Relaxed structures: PbSn0.5Ti0.5O3/SrSn0.5Ti0.5O3 on PbSn0.5Ti0.5O3(001)

Each layer is strained to the substrate's lattice, and an alloy is one ordered cell. In a superlattice, the layers' middles were held while the interfaces relaxed.

Bulk SrSn0.5Ti0.5O3, strained in its (001) plane, started from a⁻a⁻c⁺ tilts (SrSn0.5Ti0.5O3), relaxed in r2SCAN:
{"group": "P2_1/c", "cell": {"a": 5.662, "b": 5.662, "c": 9.721, "beta": 125.59}, "sites": [["O", "4e", 0.2062, 0.7445, 0.4728], ["O", "4e", 0.2281, 0.2337, 0.473], ["O", "4e", 0.2962, 0.5033, 0.2441], ["Sn", "2b", 0.5, 0, 0], ["Sr", "4e", 0.2472, 0.5081, 0.75], ["Ti", "2c", 0, 0, 0.5]]}

Bulk SrSn0.5Ti0.5O3, strained in its (001) plane, started from a⁻a⁻c⁻ tilts (SrSn0.5Ti0.5O3), relaxed in r2SCAN:
{"group": "P-1", "cell": {"a": 5.623, "b": 5.623, "c": 5.626, "alpha": 90.76, "beta": 119.56, "gamma": 119.54}, "sites": [["O", "2i", 0.0007, 0.7726, 0.2838], ["O", "2i", 0.0529, 0.7439, 0.7972], ["O", "2i", 0.4889, 0.7168, 0.7168], ["Sn", "1a", 0, 0, 0], ["Sr", "2i", 0.497, 0.25, 0.7469], ["Ti", "1g", 0, 0.5, 0.5]]}

A superlattice of the two layers (72 O, 11 Pb, 12 Sn, 13 Sr and 12 Ti atoms), relaxed in r2SCAN:
120
Lattice="5.662 0 0 0 5.662 0 -0.0932 0 47.6394" pbc="T T T"
Sn 0.011 0.015 -0.001
O 4.109 1.317 0.151
O 4.325 4.095 0.164
O 2.588 2.737 1.943
Pb 2.869 0.142 1.972
Pb 5.598 2.977 2.004
O 0.246 5.574 2.038
O 4.199 1.297 3.797
O 4.342 4.181 3.783
Ti 5.649 0.034 3.998
Sn 2.815 2.846 3.99
O 1.334 1.395 4.19
O 1.396 4.288 4.217
O 5.366 5.597 5.938
Pb 2.768 0.081 5.992
O 3.082 2.784 6.033
Pb 0.011 2.952 5.973
O 1.366 1.501 7.759
O 1.477 4.273 7.759
Sn 5.634 0 7.98
Ti 2.803 2.831 7.98
O 4.128 1.389 8.201
O 4.24 4.161 8.201
O 2.518 2.838 9.926
O 0.242 0.007 10.025
Pb 5.585 2.809 9.979
Pb 2.837 5.64 9.972
O 4.183 1.33 11.75
O 4.294 4.22 11.75
Ti 5.62 0 11.971
Sn 2.789 2.831 11.971
O 1.283 1.442 12.192
O 1.395 4.332 12.191
O 5.335 5.655 13.916
Pb 2.74 0.022 13.969
O 3.059 2.824 14.015
Pb -0.008 2.853 13.962
O 1.401 4.241 15.724
O 1.385 1.47 15.753
Ti 2.773 2.837 15.958
Sn 5.606 5.659 15.958
O 4.172 1.477 16.182
O 4.134 4.254 16.174
O 2.499 2.905 17.908
Pb 2.819 5.583 17.945
O 0.198 0.095 18.005
Pb 5.552 2.684 17.967
O 4.233 1.448 19.741
O 4.153 4.363 19.772
Sn 2.756 2.841 19.949
Ti 5.603 5.627 19.96
O 1.318 1.407 20.198
O 1.31 4.315 20.168
Sr 2.747 0.008 21.947
O 5.294 0.082 21.892
Pb -0.022 2.707 21.936
O 3.012 2.839 21.987
O 1.302 1.5 23.719
O 1.449 4.295 23.745
Ti 2.767 2.833 23.929
Sn 5.58 5.639 23.923
O 4.062 1.374 24.137
O 4.18 4.163 24.164
O 0.206 0.03 25.948
O 2.456 2.829 25.855
Sr 5.57 2.771 25.898
Sr 2.759 5.614 25.908
O 4.132 1.315 27.672
O 4.265 4.206 27.659
Sn 2.75 2.828 27.877
Ti 5.578 5.659 27.876
O 1.236 1.447 28.096
O 1.368 4.341 28.083
O 5.284 5.635 29.806
Sr 2.732 0.045 29.853
O 3.043 2.814 29.9
Sr 5.595 2.878 29.851
O 1.303 1.508 31.615
O 1.426 4.278 31.613
Sn 5.578 0 31.828
Ti 2.747 2.831 31.828
O 4.069 1.384 32.043
O 4.192 4.154 32.041
O 2.451 2.85 33.758
Sr 5.562 2.785 33.805
Sr 2.762 5.616 33.804
O 0.21 0.019 33.851
O 4.132 1.323 35.568
O 4.254 4.215 35.566
Ti 5.576 0 35.781
Sn 2.745 2.831 35.781
O 1.235 1.447 35.996
O 1.358 4.339 35.994
O 5.28 5.643 37.711
Sr 2.728 0.046 37.758
O 3.038 2.812 37.804
Sr -0.072 2.877 37.757
O 1.298 1.508 39.516
O 1.423 4.278 39.518
Ti 2.743 2.829 39.73
Sn 5.574 5.661 39.732
O 4.063 1.382 39.945
O 4.189 4.152 39.946
O 2.447 2.844 41.658
Sr 5.557 2.779 41.706
Sr 2.759 5.613 41.705
O 0.204 0.026 41.753
O 4.117 1.313 43.482
O 4.26 4.205 43.462
Sn 2.74 2.833 43.676
Ti -0.085 5.661 43.684
O 1.222 1.458 43.896
O 1.366 4.349 43.883
Sr 2.734 0.066 45.65
O 5.292 5.619 45.61
O 3.029 2.818 45.701
Sr -0.085 2.888 45.652
O 1.292 1.504 47.379
O 1.436 4.275 47.409
Ti 2.715 2.855 47.614
